Relaxed crystal structures

Cu2HgSn2O4 (P-3m1), relaxed in r2SCAN+rVV10:
{"group": "P-3m1", "cell": {"a": 3.198, "c": 16.052}, "sites": [["Cu", "2d", "1/3", "2/3", 0.4529], ["Hg", "1a", 0, 0, 0], ["Sn", "2d", "1/3", "2/3", 0.7445], ["O", "2c", 0, 0, 0.1949], ["O", "2d", "1/3", "2/3", 0.3216]]}

Cu2HgSn2O4 (Pmn21), relaxed in r2SCAN+rVV10:
{"group": "Pmn2_1", "cell": {"a": 3.203, "b": 61.659, "c": 4.91}, "sites": [["Sn", "2a", 0, 0.9812, 0.0056], ["Sn", "2a", 0, 0.0563, 0.0056], ["Sn", "2a", 0, 0.9062, 0.0057], ["Sn", "2a", 0, 0.1314, 0.0055], ["Sn", "2a", 0, 0.8311, 0.0058], ["Sn", "2a", 0, 0.2065, 0.0051], ["Sn", "2a", 0, 0.7559, 0.0065], ["Sn", "2a", 0, 0.2818, 0], ["O", "2a", 0, 0.0036, 0.3185], ["O", "2a", 0, 0.034, 0.6925], ["O", "2a", 0, 0.9285, 0.319], ["O", "2a", 0, 0.9588, 0.6931], ["O", "2a", 0, 0.0788, 0.3176], ["O", "2a", 0, 0.1091, 0.692], ["O", "2a", 0, 0.8533, 0.3192], ["O", "2a", 0, 0.8835, 0.6942], ["O", "2a", 0, 0.1542, 0.3159], ["O", "2a", 0, 0.1843, 0.6923], ["O", "2a", 0, 0.7782, 0.3173], ["O", "2a", 0, 0.808, 0.6974], ["O", "2a", 0, 0.23, 0.3092], ["O", "2a", 0, 0.2591, 0.6998], ["O", "2a", 0, 0.7021, 0.3189], ["O", "2a", 0, 0.7311, 0.7172], ["Cu", "2a", 0, 0.6765, 0.0787], ["Cu", "2a", 0, 0.6755, 0.5888], ["Cu", "2a", 0, 0.3465, 0.3357], ["Cu", "2a", 0, 0.3471, 0.8333], ["Cu", "2a", 0, 0.6307, 0.0841], ["Cu", "2a", 0, 0.6307, 0.5855], ["Cu", "2a", 0, 0.3922, 0.3319], ["Cu", "2a", 0, 0.3921, 0.8397], ["Hg", "2a", 0, 0.579, 0.0886], ["Hg", "2a", 0, 0.4338, 0.0884], ["Hg", "2a", 0, 0.5322, 0.0973], ["Hg", "2a", 0, 0.4834, 0.0974]]}

Cu2HgSn2O4 (Cm), relaxed in r2SCAN+rVV10:
{"group": "Cm", "cell": {"a": 123.464, "b": 3.196, "c": 4.91, "beta": 88.65}, "sites": [["Sn", "2a", 0.51, 0, 0.5], ["Sn", "2a", 0.0289, 0, -0.0014], ["Sn", "2a", 0.5477, 0, 0.4867], ["Sn", "2a", 0.0665, 0, -0.0242], ["Sn", "2a", 0.5852, 0, 0.4646], ["Sn", "2a", 0.104, 0, -0.0465], ["Sn", "2a", 0.6228, 0, 0.4424], ["Sn", "2a", 0.1415, 0, -0.0688], ["Sn", "2a", 0.6603, 0, 0.4201], ["Sn", "2a", 0.1791, 0, -0.0911], ["Sn", "2a", 0.6978, 0, 0.398], ["Sn", "2a", 0.2166, 0, -0.1134], ["Sn", "2a", 0.7354, 0, 0.3759], ["Sn", "2a", 0.2542, 0, -0.136], ["Sn", "2a", 0.773, 0, 0.3544], ["Sn", "2a", 0.2919, 0, -0.1637], ["O", "2a", 0.0022, 0, 0.342], ["O", "2a", 0.0171, 0, 0.7112], ["O", "2a", 0.0402, 0, 0.3033], ["O", "2a", 0.0552, 0, 0.6708], ["O", "2a", 0.0777, 0, 0.2822], ["O", "2a", 0.0928, 0, 0.6473], ["O", "2a", 0.1152, 0, 0.2598], ["O", "2a", 0.1304, 0, 0.6247], ["O", "2a", 0.1528, 0, 0.2372], ["O", "2a", 0.1679, 0, 0.6021], ["O", "2a", 0.1904, 0, 0.2143], ["O", "2a", 0.2055, 0, 0.5796], ["O", "2a", 0.228, 0, 0.1904], ["O", "2a", 0.2431, 0, 0.558], ["O", "2a", 0.2659, 0, 0.161], ["O", "2a", 0.2805, 0, 0.544], ["O", "2a", 0.5215, 0, 0.1958], ["O", "2a", 0.5363, 0, 0.8029], ["O", "2a", 0.5589, 0, 0.1673], ["O", "2a", 0.574, 0, 0.7837], ["O", "2a", 0.5964, 0, 0.1448], ["O", "2a", 0.6116, 0, 0.762], ["O", "2a", 0.634, 0, 0.1229], ["O", "2a", 0.6492, 0, 0.7401], ["O", "2a", 0.6716, 0, 0.1011], ["O", "2a", 0.6867, 0, 0.7181], ["O", "2a", 0.7092, 0, 0.0797], ["O", "2a", 0.7243, 0, 0.6959], ["O", "2a", 0.7469, 0, 0.0606], ["O", "2a", 0.7618, 0, 0.6712], ["O", "2a", 0.7854, 0, 0.0568], ["O", "2a", 0.7996, 0, 0.6425], ["Cu", "2a", 0.8123, 0, 0.3931], ["Cu", "2a", 0.8129, 0, -0.0956], ["Cu", "2a", 0.3239, 0, 0.1431], ["Cu", "2a", 0.3242, 0, 0.6401], ["Cu", "2a", 0.8353, 0, 0.384], ["Cu", "2a", 0.8354, 0, -0.1155], ["Cu", "2a", 0.3467, 0, 0.1275], ["Cu", "2a", 0.3467, 0, 0.6273], ["Cu", "2a", 0.8581, 0, 0.3705], ["Cu", "2a", 0.8581, 0, -0.1295], ["Cu", "2a", 0.3695, 0, 0.1137], ["Cu", "2a", 0.3695, 0, 0.6136], ["Cu", "2a", 0.8808, 0, 0.357], ["Cu", "2a", 0.8808, 0, -0.1435], ["Cu", "2a", 0.3922, 0, 0.0957], ["Cu", "2a", 0.3923, 0, 0.604], ["Hg", "2a", 0.9065, 0, 0.3401], ["Hg", "2a", 0.4134, 0, -0.1639], ["Hg", "2a", 0.9298, 0, 0.3257], ["Hg", "2a", 0.4392, 0, 0.8233], ["Hg", "2a", 0.9541, 0, 0.3339], ["Hg", "2a", 0.4655, 0, 0.8429], ["Hg", "2a", 0.9795, 0, 0.372], ["Hg", "2a", 0.4919, 0, 0.9059]]}

Cu2HgSn2O4 (Pm), relaxed in r2SCAN+rVV10:
{"group": "Pm", "cell": {"a": 4.933, "b": 3.195, "c": 60.876, "beta": 91.08}, "sites": [["Sn", "1b", 0.5, 0.5, 0.02], ["Sn", "1a", 0.0182, 0, 0.0582], ["Sn", "1b", 0.5262, 0.5, 0.0962], ["Sn", "1a", 0.0354, 0, 0.1341], ["Sn", "1b", 0.544, 0.5, 0.1721], ["Sn", "1a", 0.053, 0, 0.21], ["Sn", "1b", 0.5617, 0.5, 0.2479], ["Sn", "1a", 0.0706, 0, 0.2859], ["Sn", "1b", 0.5794, 0.5, 0.3238], ["Sn", "1a", 0.0881, 0, 0.3617], ["Sn", "1b", 0.597, 0.5, 0.3997], ["Sn", "1a", 0.1057, 0, 0.4376], ["Sn", "1b", 0.6148, 0.5, 0.4755], ["Sn", "1a", 0.1232, 0, 0.5135], ["Sn", "1b", 0.6328, 0.5, 0.5515], ["Sn", "1a", 0.1325, 0, 0.5897], ["O", "1a", 0.338, 0, 0.0036], ["O", "1a", 0.7194, 0, 0.034], ["O", "1a", 0.3362, 0, 0.0807], ["O", "1a", 0.7184, 0, 0.1112], ["O", "1a", 0.3548, 0, 0.1565], ["O", "1a", 0.7345, 0, 0.1873], ["O", "1a", 0.3723, 0, 0.2325], ["O", "1a", 0.7516, 0, 0.2633], ["O", "1a", 0.3896, 0, 0.3084], ["O", "1a", 0.7689, 0, 0.3392], ["O", "1a", 0.4068, 0, 0.3844], ["O", "1a", 0.7863, 0, 0.4152], ["O", "1a", 0.4237, 0, 0.4604], ["O", "1a", 0.804, 0, 0.4911], ["O", "1a", 0.4379, 0, 0.5366], ["O", "1a", 0.8279, 0, 0.5667], ["O", "1b", 0.2062, 0.5, 0.043], ["O", "1b", 0.8302, 0.5, 0.073], ["O", "1b", 0.2175, 0.5, 0.1186], ["O", "1b", 0.8514, 0.5, 0.1493], ["O", "1b", 0.235, 0.5, 0.1945], ["O", "1b", 0.8699, 0.5, 0.2253], ["O", "1b", 0.2529, 0.5, 0.2704], ["O", "1b", 0.888, 0.5, 0.3012], ["O", "1b", 0.271, 0.5, 0.3464], ["O", "1b", 0.9059, 0.5, 0.3772], ["O", "1b", 0.2892, 0.5, 0.4223], ["O", "1b", 0.9238, 0.5, 0.4531], ["O", "1b", 0.3084, 0.5, 0.4984], ["O", "1b", 0.9405, 0.5, 0.529], ["O", "1b", 0.3454, 0.5, 0.5757], ["O", "1b", 0.9785, 0.5, 0.6061], ["Hg", "1a", 0.5261, 0, 0.6282], ["Hg", "1b", 1.0096, 0.5, 0.6485], ["Hg", "1a", 0.4682, 0, 0.6816], ["Hg", "1b", 0.9667, 0.5, 0.6958], ["Cu", "1a", 0.2267, 0, 0.7246], ["Cu", "1a", 0.7179, 0, 0.7245], ["Cu", "1b", 0.4781, 0.5, 0.7476], ["Cu", "1b", 0.9774, 0.5, 0.7477], ["Cu", "1a", 0.2331, 0, 0.7705], ["Cu", "1a", 0.733, 0, 0.7705], ["Cu", "1b", 0.4882, 0.5, 0.7935], ["Cu", "1b", 0.9884, 0.5, 0.7934], ["Cu", "1a", 0.2436, 0, 0.8164], ["Cu", "1a", 0.7439, 0, 0.8163], ["Cu", "1b", 0.4991, 0.5, 0.8393], ["Cu", "1b", -0.0012, 0.5, 0.8393], ["Cu", "1a", 0.2542, 0, 0.862], ["Cu", "1a", 0.7546, 0, 0.8622], ["Cu", "1b", 0.5141, 0.5, 0.8852], ["Cu", "1b", 0.0052, 0.5, 0.8853], ["Hg", "1a", 0.2678, 0, 0.9139], ["Hg", "1b", 0.7772, 0.5, 0.9282], ["Hg", "1a", 0.3465, 0, 0.9612], ["Hg", "1b", 0.8741, 0.5, 0.9815]]}

Cu2HgSn2O4 (Pm), relaxed in r2SCAN+rVV10:
{"group": "Pm", "cell": {"a": 4.904, "b": 3.202, "c": 61.688, "beta": 89.76}, "sites": [["Sn", "1b", 0.5, 0.5, 0.019], ["Sn", "1a", -0.0047, 0, 0.0576], ["Sn", "1b", 0.4934, 0.5, 0.0951], ["Sn", "1a", -0.0087, 0, 0.1326], ["Sn", "1b", 0.4894, 0.5, 0.1701], ["Sn", "1a", -0.0125, 0, 0.2076], ["Sn", "1b", 0.4855, 0.5, 0.2452], ["Sn", "1a", -0.0164, 0, 0.2827], ["Sn", "1b", 0.4816, 0.5, 0.3202], ["Sn", "1a", -0.0203, 0, 0.3578], ["Sn", "1b", 0.4777, 0.5, 0.3953], ["Sn", "1a", -0.0243, 0, 0.4328], ["Sn", "1b", 0.4739, 0.5, 0.4704], ["Sn", "1a", -0.0284, 0, 0.5079], ["Sn", "1b", 0.4705, 0.5, 0.5455], ["Sn", "1a", -0.0339, 0, 0.583], ["O", "1a", 0.689, 0, 0.0347], ["O", "1a", 0.3093, 0, 0.0796], ["O", "1a", 0.6791, 0, 0.1102], ["O", "1a", 0.3039, 0, 0.1548], ["O", "1a", 0.6759, 0, 0.1852], ["O", "1a", 0.2997, 0, 0.2299], ["O", "1a", 0.672, 0, 0.2602], ["O", "1a", 0.2956, 0, 0.305], ["O", "1a", 0.668, 0, 0.3353], ["O", "1a", 0.2915, 0, 0.3801], ["O", "1a", 0.6641, 0, 0.4104], ["O", "1a", 0.287, 0, 0.4553], ["O", "1a", 0.6607, 0, 0.4855], ["O", "1a", 0.2795, 0, 0.5307], ["O", "1a", 0.6619, 0, 0.5602], ["O", "1a", 0.2078, 0, 0.6108], ["O", "1b", 0.1787, 0.5, 0.0417], ["O", "1b", 0.8074, 0.5, 0.0727], ["O", "1b", 0.1779, 0.5, 0.1173], ["O", "1b", 0.8035, 0.5, 0.1477], ["O", "1b", 0.1747, 0.5, 0.1924], ["O", "1b", 0.7994, 0.5, 0.2227], ["O", "1b", 0.1711, 0.5, 0.2675], ["O", "1b", 0.7955, 0.5, 0.2978], ["O", "1b", 0.1673, 0.5, 0.3426], ["O", "1b", 0.7917, 0.5, 0.3729], ["O", "1b", 0.1637, 0.5, 0.4177], ["O", "1b", 0.7877, 0.5, 0.4479], ["O", "1b", 0.1612, 0.5, 0.4929], ["O", "1b", 0.7821, 0.5, 0.5229], ["O", "1b", 0.1681, 0.5, 0.5689], ["O", "1b", 0.7634, 0.5, 0.5977], ["Cu", "1b", 0.4668, 0.5, 0.6209], ["Cu", "1b", -0.042, 0.5, 0.6263], ["Cu", "1a", 0.2172, 0, 0.6471], ["Cu", "1a", 0.7042, 0, 0.6475], ["Cu", "1b", 0.4588, 0.5, 0.6698], ["Cu", "1b", -0.0396, 0.5, 0.6693], ["Cu", "1a", 0.2083, 0, 0.6925], ["Cu", "1a", 0.7088, 0, 0.6925], ["Cu", "1b", 0.4578, 0.5, 0.7153], ["Cu", "1b", -0.0428, 0.5, 0.7151], ["Cu", "1a", 0.2062, 0, 0.738], ["Cu", "1a", 0.7065, 0, 0.7381], ["Cu", "1b", 0.4549, 0.5, 0.7607], ["Cu", "1b", -0.0441, 0.5, 0.7607], ["Cu", "1a", 0.2002, 0, 0.7836], ["Cu", "1a", 0.7085, 0, 0.7835], ["Hg", "1b", 0.4534, 0.5, 0.8121], ["Hg", "1a", -0.0442, 0, 0.826], ["Hg", "1b", 0.4775, 0.5, 0.8586], ["Hg", "1a", -0.0197, 0, 0.8775], ["Hg", "1b", 0.4922, 0.5, 0.9073], ["Hg", "1a", -0.0021, 0, 0.93], ["Hg", "1b", 0.5102, 0.5, 0.9586], ["Hg", "1a", 0.0144, 0, 0.9839]]}

CuHg (Pm-3m), relaxed in r2SCAN+rVV10:
{"group": "Pm-3m", "cell": {"a": 3.164}, "sites": [["Cu", "1a", 0, 0, 0], ["Hg", "1b", 0.5, 0.5, 0.5]]}

Cu2HgSn2O4 (P2/m), relaxed in r2SCAN+rVV10:
{"group": "P2/m", "cell": {"a": 9.871, "b": 3.185, "c": 5.114, "beta": 90.91}, "sites": [["Cu", "1a", 0, 0, 0], ["Cu", "1c", 0, 0, 0.5], ["Hg", "1h", 0.5, 0.5, 0.5], ["Sn", "2m", 0.3226, 0, 0.8524], ["O", "2m", 0.128, 0, 0.7532], ["O", "2n", 0.324, 0.5, 1.0959]]}

Cu2HgSn2O4 (C2/m), relaxed in r2SCAN+rVV10:
{"group": "C2/m", "cell": {"a": 90.504, "b": 3.179, "c": 6.685, "beta": 93.57}, "sites": [["Sn", "4i", 0.0185, 0, 0.2653], ["Sn", "4i", 0.5188, 0, 0.7655], ["Sn", "4i", 0.0561, 0, 0.7962], ["Sn", "4i", 0.5556, 0, 0.2954], ["Sn", "4i", 0.0927, 0, 0.3249], ["Sn", "4i", 0.5934, 0, 0.8242], ["Sn", "4i", 0.1311, 0, 0.8512], ["Sn", "4i", 0.6296, 0, 0.3489], ["O", "4i", 0.0186, 0, 0.5709], ["O", "4i", 0.0188, 0, 0.96], ["O", "4i", 0.504, 0, 0.2521], ["O", "4i", 0.533, 0, 0.2789], ["O", "4i", 0.0556, 0, 0.1013], ["O", "4i", 0.056, 0, 0.4903], ["O", "4i", 0.5415, 0, 0.7822], ["O", "4i", 0.5706, 0, 0.8119], ["O", "4i", 0.0925, 0, 0.6294], ["O", "4i", 0.0937, 0, 1.0207], ["O", "4i", 0.5784, 0, 0.3083], ["O", "4i", 0.6073, 0, 0.3469], ["O", "4i", 0.1289, 0, 0.1553], ["O", "4i", 0.1323, 0, 0.5426], ["O", "4i", 0.6161, 0, 0.8257], ["O", "4i", 0.6454, 0, 0.8761], ["Hg", "4i", 0.6604, 0, 0.26], ["Hg", "4i", 0.1679, 0, 0.6969], ["Hg", "4i", 0.1851, 0, 0.0802], ["Hg", "4i", 0.6933, 0, 0.475], ["Cu", "4i", 0.203, 0, 0.7787], ["Cu", "4i", 0.7095, 0, 0.0606], ["Cu", "4i", 0.2157, 0, 0.3577], ["Cu", "4i", 0.7217, 0, 0.662], ["Cu", "4i", 0.2282, 0, 0.9591], ["Cu", "4i", 0.7343, 0, 0.2567], ["Cu", "4i", 0.2405, 0, 0.5535], ["Cu", "4i", 0.7469, 0, 0.8506]]}

Cu2HgSn2O4 (P1), relaxed in r2SCAN+rVV10:
{"group": "P1", "cell": {"a": 4.904, "b": 3.202, "c": 61.656, "alpha": 90.21, "beta": 89.75, "gamma": 89.99}, "sites": [["Sn", "1a", 0.5, 0.5, 0.019], ["Sn", "1a", 0.9946, 0.0029, 0.0577], ["Sn", "1a", 0.4922, 0.5055, 0.0952], ["Sn", "1a", 0.9901, 0.0082, 0.1327], ["Sn", "1a", 0.488, 0.5109, 0.1703], ["Sn", "1a", 0.986, 0.0135, 0.2078], ["Sn", "1a", 0.4839, 0.5162, 0.2454], ["Sn", "1a", 0.9819, 0.0188, 0.2829], ["Sn", "1a", 0.4798, 0.5215, 0.3205], ["Sn", "1a", 0.9778, 0.0242, 0.358], ["Sn", "1a", 0.4757, 0.5268, 0.3956], ["Sn", "1a", 0.9736, 0.0295, 0.4331], ["Sn", "1a", 0.4717, 0.5321, 0.4707], ["Sn", "1a", 0.9693, 0.0348, 0.5083], ["Sn", "1a", 0.4681, 0.5374, 0.5459], ["Sn", "1a", 0.9636, 0.04, 0.5834], ["O", "1a", 0.6896, 0.001, 0.0345], ["O", "1a", 0.3075, 0.0045, 0.0798], ["O", "1a", 0.6786, 0.0066, 0.1102], ["O", "1a", 0.3026, 0.0098, 0.155], ["O", "1a", 0.6746, 0.0119, 0.1853], ["O", "1a", 0.2981, 0.0151, 0.2301], ["O", "1a", 0.6705, 0.0172, 0.2604], ["O", "1a", 0.2939, 0.0205, 0.3053], ["O", "1a", 0.6662, 0.0225, 0.3356], ["O", "1a", 0.2896, 0.0258, 0.3804], ["O", "1a", 0.6621, 0.0279, 0.4107], ["O", "1a", 0.2849, 0.0311, 0.4556], ["O", "1a", 0.6585, 0.0332, 0.4858], ["O", "1a", 0.2771, 0.0364, 0.5311], ["O", "1a", 0.6595, 0.0384, 0.5606], ["O", "1a", 0.2053, 0.0419, 0.6112], ["O", "1a", 0.1794, 0.5018, 0.0419], ["O", "1a", 0.8051, 0.5039, 0.0726], ["O", "1a", 0.1769, 0.5071, 0.1174], ["O", "1a", 0.8019, 0.5093, 0.1478], ["O", "1a", 0.1733, 0.5124, 0.1926], ["O", "1a", 0.7977, 0.5146, 0.2229], ["O", "1a", 0.1694, 0.5177, 0.2677], ["O", "1a", 0.7937, 0.5199, 0.298], ["O", "1a", 0.1654, 0.5231, 0.3428], ["O", "1a", 0.7897, 0.5253, 0.3731], ["O", "1a", 0.1616, 0.5284, 0.418], ["O", "1a", 0.7855, 0.5306, 0.4483], ["O", "1a", 0.1589, 0.5337, 0.4932], ["O", "1a", 0.7797, 0.5359, 0.5233], ["O", "1a", 0.1655, 0.539, 0.5693], ["O", "1a", 0.7609, 0.5411, 0.5981], ["Cu", "1a", 0.4643, 0.5426, 0.6213], ["Cu", "1a", 0.9555, 0.5431, 0.6267], ["Cu", "1a", 0.2146, 0.0445, 0.6476], ["Cu", "1a", 0.7016, 0.0446, 0.6479], ["Cu", "1a", 0.4561, 0.5462, 0.6703], ["Cu", "1a", 0.9577, 0.5461, 0.6698], ["Cu", "1a", 0.2055, 0.0479, 0.693], ["Cu", "1a", 0.706, 0.0479, 0.693], ["Cu", "1a", 0.455, 0.5497, 0.7158], ["Cu", "1a", 0.9543, 0.5495, 0.7156], ["Cu", "1a", 0.2032, 0.0512, 0.7385], ["Cu", "1a", 0.7036, 0.0512, 0.7386], ["Cu", "1a", 0.4519, 0.5528, 0.7612], ["Cu", "1a", 0.9528, 0.5527, 0.7612], ["Cu", "1a", 0.1969, 0.0543, 0.7841], ["Cu", "1a", 0.7055, 0.0543, 0.784], ["Hg", "1a", 0.45, 0.5562, 0.8126], ["Hg", "1a", 0.952, 0.0581, 0.8267], ["Hg", "1a", 0.47, 0.552, 0.8592], ["Hg", "1a", -0.0281, 0.05, 0.8783], ["Hg", "1a", 0.9784, 1.1462, 0.9305], ["Hg", "1a", 0.4774, 0.5952, 0.9081], ["Hg", "1a", 0.4806, 0.8436, 0.9593], ["Hg", "1a", 0.9858, 0.3261, 0.9834]]}

Cu2HgSn2O4 (Pm), relaxed in r2SCAN+rVV10:
{"group": "Pm", "cell": {"a": 6.696, "b": 3.19, "c": 45.188, "beta": 89.37}, "sites": [["Sn", "1a", 0, 0, 0.0216], ["Sn", "1b", 0.4983, 0.5, 0.0248], ["Sn", "1a", 0.4994, 0, 0.0983], ["Sn", "1b", -0.0012, 0.5, 0.0969], ["Sn", "1a", -0.0052, 0, 0.1717], ["Sn", "1b", 0.4945, 0.5, 0.1723], ["Sn", "1a", 0.4894, 0, 0.2464], ["Sn", "1b", -0.0107, 0.5, 0.2463], ["Sn", "1a", -0.0163, 0, 0.3209], ["Sn", "1b", 0.4835, 0.5, 0.3205], ["Sn", "1a", 0.4774, 0, 0.3945], ["Sn", "1b", -0.0233, 0.5, 0.3956], ["Sn", "1a", -0.0309, 0, 0.4703], ["Sn", "1b", 0.4675, 0.5, 0.4683], ["Sn", "1a", 0.4557, 0, 0.5418], ["Sn", "1b", -0.0544, 0.5, 0.5457], ["O", "1a", 0.3078, 0, 0.0268], ["O", "1a", 0.6896, 0, 0.0225], ["O", "1b", -0.0083, 0.5, 0.0505], ["O", "1a", 0.1934, 0, 0.0964], ["O", "1a", 0.8055, 0, 0.0975], ["O", "1b", 0.5073, 0.5, 0.0697], ["O", "1b", 0.495, 0.5, 0.127], ["O", "1a", 0.3003, 0, 0.1721], ["O", "1a", 0.6891, 0, 0.1718], ["O", "1b", -0.0015, 0.5, 0.1426], ["O", "1b", -0.008, 0.5, 0.2007], ["O", "1a", 0.1838, 0, 0.2462], ["O", "1a", 0.795, 0, 0.2462], ["O", "1b", 0.492, 0.5, 0.2175], ["O", "1b", 0.4875, 0.5, 0.2752], ["O", "1a", 0.2894, 0, 0.3204], ["O", "1a", 0.6779, 0, 0.3207], ["O", "1b", -0.0146, 0.5, 0.2918], ["O", "1b", -0.0172, 0.5, 0.3499], ["O", "1a", 0.1715, 0, 0.3957], ["O", "1a", 0.7829, 0, 0.3948], ["O", "1b", 0.4777, 0.5, 0.3658], ["O", "1b", 0.4797, 0.5, 0.4233], ["O", "1a", 0.274, 0, 0.4674], ["O", "1a", 0.663, 0, 0.4705], ["O", "1b", -0.0345, 0.5, 0.4412], ["O", "1b", -0.0207, 0.5, 0.4998], ["O", "1a", 0.1482, 0, 0.5502], ["O", "1a", 0.7602, 0, 0.5405], ["O", "1b", 0.4406, 0.5, 0.5132], ["O", "1b", 0.4711, 0.5, 0.5698], ["O", "1b", -0.0759, 0.5, 0.5914], ["Cu", "1a", 0.1628, 0, 0.5986], ["Cu", "1b", 0.4502, 0.5, 0.6114], ["Cu", "1a", 0.7646, 0, 0.6167], ["Cu", "1b", 0.0526, 0.5, 0.6353], ["Cu", "1a", 0.3386, 0, 0.6478], ["Cu", "1b", 0.6423, 0.5, 0.6566], ["Cu", "1a", 0.9181, 0, 0.6709], ["Cu", "1b", 0.2102, 0.5, 0.6845], ["Cu", "1a", 0.5159, 0, 0.6952], ["Cu", "1b", 0.7989, 0.5, 0.7086], ["Cu", "1a", 0.0834, 0, 0.7215], ["Cu", "1b", 0.3862, 0.5, 0.7321], ["Cu", "1a", 0.6753, 0, 0.7462], ["Cu", "1b", 0.9656, 0.5, 0.7595], ["Cu", "1a", 0.261, 0, 0.7692], ["Cu", "1b", 0.5331, 0.5, 0.7828], ["Hg", "1a", 0.8145, 0, 0.8043], ["Hg", "1b", 0.2082, 0.5, 0.8169], ["Hg", "1b", 0.5663, 0.5, 0.8534], ["Hg", "1a", 0.0029, 0, 0.8656], ["Hg", "1a", 0.3459, 0, 0.9053], ["Hg", "1b", 0.7868, 0.5, 0.914], ["Hg", "1b", 0.4813, 0.5, 0.9618], ["Hg", "1a", 1.043, 0, 0.9573]]}

Cu2HgSn2O4 (P21/c), relaxed in r2SCAN+rVV10:
{"group": "P2_1/c", "cell": {"a": 35.329, "b": 4.627, "c": 5.813, "beta": 94.59}, "sites": [["Cu", "4e", 0.012, 0.1079, 0.1831], ["Cu", "4e", 0.0366, 0.6136, 0.0455], ["Cu", "4e", 0.0601, 0.1112, 0.9121], ["Cu", "4e", 0.0863, 0.6204, 0.7747], ["Hg", "4e", 0.12, 0.1225, 0.6588], ["Hg", "4e", 0.169, 0.629, 0.7834], ["Sn", "4e", 0.235, 0.0137, 0.7927], ["Sn", "4e", 0.3107, 0.5024, 0.6419], ["Sn", "4e", 0.3865, 0.0006, 0.4848], ["Sn", "4e", 0.4621, 0.5002, 0.3283], ["O", "4e", 0.2093, 0.2184, 0.5128], ["O", "4e", 0.2585, 0.7058, 0.5897], ["O", "4e", 0.2871, 0.2055, 0.8494], ["O", "4e", 0.3345, 0.7027, 0.9356], ["O", "4e", 0.3627, 0.2016, 0.1904], ["O", "4e", 0.41, 0.7014, 0.2793], ["O", "4e", 0.4385, 0.2016, 0.5338], ["O", "4e", 0.4858, 0.7013, 0.6229]]}
